Relaxed structures: P42/mnm MgF2(100) on Fm-3m CaF2(110)

3 cells of MgF2(100) on 2 of CaF2(110), with [01-1] along [001]; the film is strained by +3.5% and −3.4% in the plane and +0.5% along its normal. The learned potential PET-MAD placed the film on the substrate, for up to three pairs of terminations. DFT then relaxed up to 6 Å on each side of the interface, with the rest of the substrate held and the rest of the film rigid, and the same atoms of each slab alone.

The interface (20 Ca, 88 F and 24 Mg atoms), relaxed in r2SCAN+rVV10:
132
Lattice="0 5.4269 0 -7.6747 0 0 0 0 51.2" pbc="T T F"
F -7.672 1.426 6.9
F -3.835 1.426 6.9
F -7.671 4 6.908
F -3.834 4 6.908
Ca -5.753 2.713 7.087
Ca -1.916 2.713 7.087
Ca -7.673 0 8.759
Ca -3.836 0 8.759
F -5.754 1.349 8.862
F -1.917 1.349 8.862
F -5.754 4.078 8.864
F -1.916 4.078 8.864
F -7.673 1.355 10.745
F -3.836 1.355 10.745
F -7.674 4.071 10.746
F -3.836 4.071 10.746
Ca -5.755 2.713 10.781
Ca -1.918 2.713 10.781
Ca -3.837 0 12.675
Ca 0 0 12.675
F -5.756 1.357 12.675
F -1.919 1.357 12.675
F -5.756 4.07 12.675
F -1.919 4.07 12.675
F -3.837 1.357 14.594
F 0 1.357 14.594
Ca -5.756 2.713 14.594
Ca -1.919 2.713 14.594
F -3.837 4.07 14.594
F 0 4.07 14.594
Ca -3.837 0 16.513
Ca 0 0 16.513
F -5.756 1.357 16.513
F -1.919 1.357 16.513
F -5.756 4.07 16.513
F -1.919 4.07 16.513
F -3.837 1.357 18.431
F 0 1.357 18.431
Ca -5.756 2.713 18.431
Ca -1.919 2.713 18.431
F -3.837 4.07 18.431
F 0 4.07 18.431
F -5.774 1.402 20.297
F -1.923 4.065 20.291
Ca -7.668 0.013 20.378
Ca -3.848 0.018 20.359
F -1.905 1.334 20.384
F -5.763 4.117 20.386
Ca -1.935 2.636 22.207
Ca -5.74 2.847 22.249
F -4.048 1.355 22.274
F -3.682 4.042 22.271
F -0.214 4.069 22.307
F -7.428 1.371 22.38
F -1.926 1.083 23.694
F -5.821 4.455 23.803
Ca -3.754 5.341 24.198
Ca -0.117 5.403 24.244
F -1.876 4.265 25.038
F -4.675 1.364 25.475
F -4.305 4.159 26.092
F -7.001 0.423 26.261
F -1.637 1.997 26.27
Mg -2.557 3.649 26.874
Mg -5.081 0.291 27.051
Mg -0.04 1.945 27.272
F -3.239 0.016 27.895
F -5.879 1.924 27.943
F -0.708 3.716 27.857
F -3.297 2.724 28.47
F -5.851 4.619 28.525
F -0.728 0.953 28.706
Mg -2.584 1.064 29.404
Mg -5.076 2.962 29.377
Mg -7.672 4.696 29.423
F -4.376 1.28 30.273
F -6.907 3.061 30.267
F -1.808 4.847 30.294
F -4.351 3.994 30.846
F -6.918 0.336 30.882
F -1.821 2.157 30.862
Mg -5.12 0.188 31.739
Mg -0.003 1.997 31.739
Mg -2.562 3.806 31.739
F -5.891 1.808 32.633
F -0.774 3.617 32.633
F -3.332 5.426 32.633
F -0.775 0.902 33.149
F -3.334 2.71 33.149
F -5.892 4.519 33.149
Mg -2.562 1.093 34.044
Mg -5.12 2.901 34.044
Mg -0.003 4.71 34.044
F -4.348 1.282 34.939
F -6.907 3.091 34.939
F -1.79 4.9 34.939
F -6.908 0.377 35.456
F -1.791 2.186 35.456
F -4.349 3.995 35.456
Mg -5.12 0.188 36.35
Mg -0.003 1.997 36.35
Mg -2.562 3.806 36.35
F -5.891 1.808 37.243
F -0.774 3.617 37.243
F -3.332 5.426 37.243
F -0.775 0.902 37.76
F -3.334 2.71 37.76
F -5.892 4.519 37.76
Mg -2.562 1.093 38.655
Mg -5.12 2.901 38.655
Mg -0.003 4.71 38.655
F -4.362 1.259 39.534
F -6.921 3.068 39.534
F -1.804 4.877 39.534
F -6.923 0.35 40.11
F -1.807 2.159 40.11
F -4.365 3.968 40.11
Mg -5.118 0.189 40.981
Mg -0.002 1.998 40.981
Mg -2.56 3.807 40.981
F -3.295 0.051 41.835
F -5.854 1.86 41.835
F -0.737 3.669 41.835
F -0.706 1 42.507
F -3.265 2.809 42.507
F -5.823 4.618 42.507
Mg -2.597 1.038 43.344
Mg -5.155 2.847 43.344
Mg -0.039 4.656 43.344
F -4.231 1.44 44.284
F -6.789 3.249 44.284
F -1.673 5.058 44.284

The strained slab of P42/mnm MgF2(100) alone (48 F and 24 Mg atoms), relaxed in r2SCAN+rVV10:
72
Lattice="0 5.4269 0 -7.6747 0 0 0 0 32" pbc="T T F"
F -6.814 0.582 6.93
F -1.698 2.391 6.93
F -4.256 4.2 6.93
Mg -5.172 0.191 7.852
Mg -0.056 2 7.852
Mg -2.614 3.809 7.852
F -3.28 0.154 8.69
F -5.838 1.963 8.69
F -0.722 3.772 8.69
F -0.753 1.014 9.362
F -3.311 2.823 9.362
F -5.87 4.632 9.362
Mg -2.574 1.153 10.208
Mg -5.132 2.962 10.208
Mg -0.015 4.771 10.208
F -4.379 1.314 11.085
F -6.937 3.123 11.085
F -1.82 4.932 11.085
F -6.936 0.412 11.661
F -1.819 2.221 11.661
F -4.377 4.03 11.661
Mg -5.136 0.245 12.542
Mg -0.019 2.054 12.542
Mg -2.577 3.863 12.542
F -3.348 0.055 13.436
F -5.906 1.864 13.436
F -0.79 3.673 13.436
F -0.791 0.958 13.952
F -3.349 2.767 13.952
F -5.908 4.576 13.952
Mg -2.578 1.149 14.847
Mg -5.136 2.958 14.847
Mg -0.019 4.767 14.847
F -4.364 1.339 15.742
F -6.922 3.148 15.742
F -1.806 4.957 15.742
F -6.924 0.434 16.259
F -1.807 2.243 16.259
F -4.365 4.052 16.259
Mg -5.136 0.245 17.153
Mg -0.019 2.054 17.153
Mg -2.577 3.863 17.153
F -3.348 0.055 18.046
F -5.906 1.864 18.046
F -0.79 3.673 18.046
F -0.791 0.958 18.562
F -3.349 2.767 18.562
F -5.908 4.576 18.562
Mg -2.578 1.149 19.458
Mg -5.136 2.958 19.458
Mg -0.019 4.767 19.458
F -4.378 1.315 20.337
F -6.937 3.124 20.337
F -1.82 4.933 20.337
F -6.939 0.407 20.913
F -1.823 2.216 20.913
F -4.381 4.024 20.913
Mg -5.134 0.245 21.784
Mg -0.018 2.054 21.784
Mg -2.576 3.863 21.784
F -3.311 0.108 22.638
F -5.87 1.917 22.638
F -0.753 3.725 22.638
F -0.722 1.057 23.31
F -3.28 2.866 23.31
F -5.839 4.675 23.31
Mg -2.613 1.095 24.147
Mg -5.171 2.904 24.147
Mg -0.055 4.713 24.147
F -4.247 1.497 25.087
F -6.805 3.306 25.087
F -1.688 5.115 25.087
